Relaxed surfaces of Rb3Ag2H4I4F5 (P-42m)

Miller indices refer to the conventional cell with roughly a = 6.4 Å, c = 21.3 Å. A slab's termination, or an adsorbate's site, needn't be the most stable one. Unless it was free, the lattice is the bulk crystal's, which may come from another functional.

A (001) slab (4 Ag, 10 F, 8 H, 8 I and 6 Rb atoms), relaxed in r2SCAN with the first 26 atoms held:
36
Lattice="6.5306 0 0 0 6.5306 0 0 0 36.7305" pbc="T T F"
I 0 0 13.394
I 3.265 3.265 13.391
Rb 3.265 0 15.246
Rb 0 3.265 15.246
F 1.373 1.373 16.889
F 4.644 1.886 16.9
F 1.886 4.644 16.9
F 5.157 5.157 16.889
H 0.837 0.837 17.494
H 4.106 2.425 17.501
H 2.425 4.106 17.501
H 5.693 5.693 17.494
F 0 0 18.365
F 3.265 3.265 18.365
H 5.693 0.837 19.236
H 2.425 2.425 19.23
H 4.106 4.106 19.23
H 0.837 5.693 19.236
F 5.157 1.373 19.842
F 1.886 1.886 19.831
F 4.644 4.644 19.831
F 1.373 5.157 19.842
Rb 3.265 0 21.485
Rb 0 3.265 21.485
I 0 0 23.336
I 3.265 3.265 23.34
Rb 3.265 3.265 8.776
I 3.265 0 10.013
I 0 3.265 10.013
Ag 1.594 1.594 11.698
Ag 4.937 4.937 11.698
Ag 4.862 1.668 25.033
Ag 1.668 4.862 25.033
I 3.265 0 26.717
I 0 3.265 26.717
Rb 0 0 27.956

A (001) slab (8 Ag, 20 F, 16 H, 16 I and 12 Rb atoms), relaxed in r2SCAN:
72
Lattice="6.5306 0 0 0 13.0612 0 0 0 36.7305" pbc="T T F"
Rb 0.022 0.217 8.934
Rb 3.249 9.576 8.944
I 6.441 3.48 9.954
I 3.375 6.309 9.951
I 3.275 0.007 10.078
I 6.528 9.799 10.077
Ag 4.872 1.996 11.678
Ag 1.64 4.899 11.665
Ag 4.947 7.794 11.672
Ag 1.636 11.434 11.828
I 6.46 0.073 13.28
I 3.343 9.721 13.269
I 3.194 3.281 13.507
I 0.091 6.515 13.507
Rb 0.029 9.817 15.198
Rb 3.235 13.043 15.206
Rb 6.5 3.26 15.293
Rb 3.316 6.536 15.287
F 4.634 11.153 16.845
F 5.108 1.34 16.88
F 1.881 1.858 16.915
F 1.406 5.136 16.922
F 5.209 7.946 16.899
F 1.89 8.437 16.877
F 1.342 11.717 16.857
F 4.656 4.658 16.965
H 5.652 0.815 17.489
H 2.416 2.403 17.51
H 4.099 4.112 17.543
H 0.864 5.683 17.512
H 5.737 7.401 17.501
H 2.432 8.965 17.487
H 4.114 10.62 17.467
H 0.815 12.242 17.48
F 3.279 9.79 18.348
F 6.504 0.004 18.359
F 3.252 3.259 18.382
F 0.027 6.535 18.371
H 0.793 0.87 19.23
H 4.099 2.434 19.244
H 0.879 7.346 19.241
H 4.114 8.934 19.221
H 2.431 10.643 19.188
H 5.666 12.214 19.219
H 2.416 4.089 19.264
H 5.716 5.712 19.251
F 1.322 1.416 19.832
F 4.65 8.389 19.815
F 1.875 11.189 19.765
F 5.125 11.667 19.808
F 4.64 1.907 19.854
F 1.897 4.623 19.885
F 5.188 5.186 19.874
F 1.423 7.871 19.851
Rb 3.214 0.005 21.443
Rb 0.031 9.79 21.437
Rb 6.502 3.286 21.532
Rb 3.295 6.512 21.525
I 3.337 9.812 23.223
I 6.44 13.046 23.224
I 3.188 3.191 23.462
I 0.07 6.604 23.45
Ag 4.894 4.903 24.902
Ag 1.584 1.264 25.058
Ag 1.659 8.527 25.053
Ag 4.89 11.43 25.066
I 0.003 3.269 26.654
I 3.255 6.537 26.653
I 0.09 10.011 26.777
I 3.156 12.84 26.779
Rb 3.281 3.046 27.787
Rb 6.508 6.747 27.796

A (001) slab (4 Ag, 10 F, 8 H, 8 I and 6 Rb atoms), relaxed in r2SCAN with the first 24 atoms held:
36
Lattice="6.5306 0 0 0 6.5306 0 0 0 34.6637" pbc="T T F"
Rb 3.265 0 13.179
Rb 0 3.265 13.179
F 1.373 1.373 14.822
F 4.644 1.886 14.833
F 1.886 4.644 14.833
F 5.157 5.157 14.822
H 0.837 0.837 15.428
H 4.106 2.425 15.434
H 2.425 4.106 15.434
H 5.693 5.693 15.428
F 0 0 16.298
F 3.265 3.265 16.298
H 5.693 0.837 17.169
H 2.425 2.425 17.163
H 4.106 4.106 17.163
H 0.837 5.693 17.169
F 5.157 1.373 17.775
F 1.886 1.886 17.764
F 4.644 4.644 17.764
F 1.373 5.157 17.775
Rb 3.265 0 19.418
Rb 0 3.265 19.418
I 0 0 21.269
I 3.265 3.265 21.273
I 3.265 0 8.133
I 0 3.265 8.133
Ag 1.631 1.631 9.631
Ag 4.9 4.9 9.631
I 0 0 11.446
I 3.265 3.265 11.444
Ag 4.899 1.631 22.91
Ag 1.631 4.899 22.91
I 3.265 0 24.692
I 0 3.265 24.692
Rb 0 0 26.346
Rb 3.265 3.265 26.344

A (101) slab (8 Ag, 20 F, 16 H, 16 I and 12 Rb atoms), relaxed in r2SCAN with the first 26 atoms held:
72
Lattice="6.5306 0 0 0 21.8302 0 0 0 28.7535" pbc="T T F"
I 3.265 15.951 12.199
H 2.425 8.084 12.274
Ag 4.9 0.167 12.386
F 3.265 7.008 12.818
Rb 0 17.923 12.818
Ag 4.9 13.849 13.25
H 2.425 5.931 13.361
I 3.265 19.895 13.436
F 1.886 5.197 13.695
Rb 0 9.985 13.751
H 4.106 7.581 13.879
F 5.157 5.033 14.182
I 3.265 11.754 14.306
I 0 1.288 14.446
F 4.644 7.993 14.572
H 5.693 5.451 14.874
Rb 3.265 3.054 15
F 1.373 7.851 15.065
I 0 14.974 15.315
H 0.837 7.112 15.395
Ag 1.631 21.021 15.498
F 0 6.031 15.934
Rb 3.265 16.946 15.934
Ag 1.631 12.871 16.369
H 0.837 4.95 16.472
I 0 18.918 16.552
I 0.077 3.399 8.145
F 4.687 7.327 8.16
Rb 3.312 4.992 8.679
H 5.414 7.55 8.74
F 1.526 9.654 8.798
H 0.905 9.005 9.133
I 0.062 16.943 9.117
F 6.499 7.981 9.718
Rb 3.262 18.78 9.663
Ag 0.987 1.433 9.788
H 0.842 6.928 10.22
I 6.469 20.796 10.325
F 1.437 6.225 10.533
Rb 3.187 10.918 10.549
H 5.705 8.571 10.765
Ag 1.01 15.022 10.792
F 4.597 6.021 11.033
I 6.414 12.566 11.145
I 3.261 2.239 11.294
F 5.143 9.015 11.429
H 4.065 6.436 11.729
Rb 6.523 4.146 11.865
F 1.889 8.827 11.955
F 1.351 4.193 16.798
Rb 3.26 8.907 16.877
H 5.737 6.624 17.025
F 4.599 4.089 17.286
I 0.006 10.793 17.46
I 3.124 0.486 17.617
F 5.221 7.055 17.721
Ag 4.267 19.862 17.935
H 4.046 4.511 17.973
Rb 6.44 2.168 18.226
F 1.862 6.817 18.188
I 3.207 14.064 18.433
H 2.449 6.116 18.524
Ag 4.265 11.602 18.97
F 3.289 5.07 19.054
Rb 6.528 16.091 19.082
H 2.301 4.056 19.605
I 3.328 17.932 19.615
F 1.652 3.429 19.924
H 4.449 5.468 19.979
Rb 0.081 8.013 20.073
F 5.223 5.643 20.509
I 3.394 9.608 20.604

A (214) slab (20 Ag, 50 F, 40 H, 40 I and 30 Rb atoms), relaxed in r2SCAN with the first 63 atoms held:
180
Lattice="14.6028 0 0 5.8411 23.8827 0 0 0 29.1516" pbc="T T F"
F 12.761 14.639 12.22
I 8.762 6.803 12.296
Rb 17.523 12.792 12.286
F 9.376 18.043 12.252
F 4.998 14.758 12.41
H 14.228 17.536 12.588
H 17.856 17.512 12.556
H 4.757 15.636 12.747
H 15.726 15.651 12.786
F 13.989 18.416 12.918
I 4.381 2.483 13.045
F 9.605 15.14 13.09
F 6.231 18.521 13.128
Rb 16.063 20.377 13.055
Ag 2.191 0.65 13.233
I 10.222 11.174 13.193
H 5.509 17.88 13.212
H 9.136 17.866 13.175
Rb 1.46 5 13.307
F 16.445 15.24 13.292
F 4.381 16.941 13.307
Ag 8.029 9.349 13.379
I 13.143 22.709 13.421
I 13.143 7.517 13.57
Rb 7.301 13.506 13.56
I 8.762 3.197 14.318
Rb 5.841 21.091 14.329
Ag 6.571 1.366 14.511
I 14.603 11.892 14.465
Rb 5.841 5.714 14.581
F 8.762 17.656 14.581
F 11.293 19.346 14.6
Ag 12.415 10.064 14.654
H 7.638 16.713 14.68
H 18.608 16.739 14.714
I 17.523 23.42 14.697
I 2.921 8.231 14.844
Rb 11.682 14.221 14.833
F 6.919 16.067 14.768
F 18.138 19.471 14.799
F 13.759 16.187 14.958
H 12.015 18.94 15.104
H 8.387 18.965 15.135
H 9.885 17.079 15.334
H 13.518 17.064 15.294
F 8.148 19.845 15.466
I 13.143 3.912 15.592
F 18.367 16.568 15.638
Rb 10.222 21.805 15.602
I 4.381 12.603 15.741
H 17.898 19.294 15.722
F 14.993 19.95 15.676
Ag 10.953 2.078 15.781
F 10.604 16.668 15.839
H 14.27 19.308 15.76
Rb 10.222 6.429 15.855
Ag 16.791 10.778 15.926
F 13.143 18.37 15.855
I 1.46 0.255 15.969
I 7.301 8.946 16.117
Rb 16.063 14.935 16.107
I 2.921 4.626 16.866
Rb 14.603 22.52 16.876
I 1.361 0.243 8.031
Rb 12.82 2.418 8.387
I 10.065 4.741 8.616
I 11.743 9.274 9.111
I 5.887 0.539 9.235
F 5.428 17.289 9.235
Rb 17.287 17.882 9.241
H 5.628 16.301 9.345
F 8.509 16.587 9.502
Rb 2.909 3.322 9.559
F 5.689 14.994 9.565
I 14.618 20.459 9.635
F 15.187 16.037 9.733
Rb 8.704 11.345 9.819
I 14.46 5.334 9.882
F 10.813 13.217 9.897
H 4.294 14.96 9.915
Ag 9.225 23.562 9.914
Ag 10.405 7.092 10.007
H 15.489 14.483 10.023
H 9.163 16.08 9.989
F 17.94 15.086 10.077
H 10.593 14.102 10.24
H 6.753 14.32 10.203
F 15.434 13.617 10.41
I 10.259 0.948 10.501
Rb 7.318 18.827 10.477
I 16.037 9.722 10.609
F 7.485 13.816 10.632
Ag 13.86 22.989 10.6
Ag 6.373 23.205 10.595
Ag 13.764 7.986 10.742
H 14.886 16.221 10.65
Rb 7.407 3.538 10.817
F 10.25 15.397 10.772
H 11.398 16.38 10.768
F 12.087 17.048 10.76
I 19.056 21.155 10.795
Rb 13.185 11.993 10.996
I 4.506 6.09 11.124
Rb 11.781 19.628 11.736
I 14.525 1.784 11.932
I 5.854 10.457 11.912
Ag 3.591 8.622 12.034
F 14.604 16.231 12.036
F 17.148 17.922 12.038
Ag 18.183 23.671 11.953
Rb 11.624 4.267 12.124
H 13.451 15.308 12.15
I 8.746 21.888 12.106
H 9.858 15.26 12.156
I 8.67 13.283 17.091
F 17.523 19.103 17.138
I 5.814 0.933 17.222
Ag 0.7 2.793 17.224
H 12.757 18.079 17.249
H 16.428 18.156 17.239
F 5.459 20.789 17.168
Rb 14.476 6.906 17.279
F 12.32 20.853 17.317
I 11.762 9.558 17.385
Ag 6.413 11.422 17.368
Rb 5.823 15.753 17.368
F 15.73 17.489 17.37
F 7.886 17.686 17.465
H 17.219 20.49 17.608
Ag 11.104 12.161 17.708
H 6.209 20.416 17.66
H 7.696 18.58 17.815
H 18.622 18.543 17.92
F 16.999 21.381 17.901
Rb 19.048 23.381 18.124
I 7.21 5.294 18.172
Rb 4.389 7.783 18.206
F 12.535 17.826 18.159
H 12.075 20.732 18.252
H 8.474 20.833 18.314
F 9.168 21.506 18.259
F 7.366 19.863 18.37
I 10.228 1.53 18.504
Ag 4.925 3.39 18.507
I 13.127 13.949 18.482
F 4.692 18.102 18.462
I 16.091 9.981 18.62
Rb 10.061 16.392 18.692
Ag 9.725 4.201 18.752
Ag 15.585 12.623 18.927
I 11.571 6.064 19.458
Rb 8.911 8.45 19.468
F 11.728 20.57 19.646
Rb 2.823 0.148 19.678
I 17.495 14.524 19.655
F 9.887 18.936 19.659
H 10.58 19.603 19.654
I 14.578 2.359 19.823
F 14.613 22.17 19.818
Rb 14.63 17.064 19.935
H 7.147 19.654 19.867
I 5.936 10.592 20.04
F 6.258 22.227 20.01
Ag 5.467 13.286 20.085
H 15.367 21.695 20.207
H 11.327 21.853 20.203
H 12.855 19.895 20.371
H 5.566 21.675 20.353
Rb 7.357 0.706 20.599
F 18.802 20.86 20.583
F 11.105 22.723 20.571
H 17.795 21.025 20.666
I 7.126 15.342 20.807
F 13.545 19.397 20.818
F 6.912 19.5 20.782
F 16.495 20.995 20.837
H 16.428 19.637 21.024
F 16.547 18.651 21.118
I 4.669 2.94 21.208
Rb 4.694 18.017 21.269
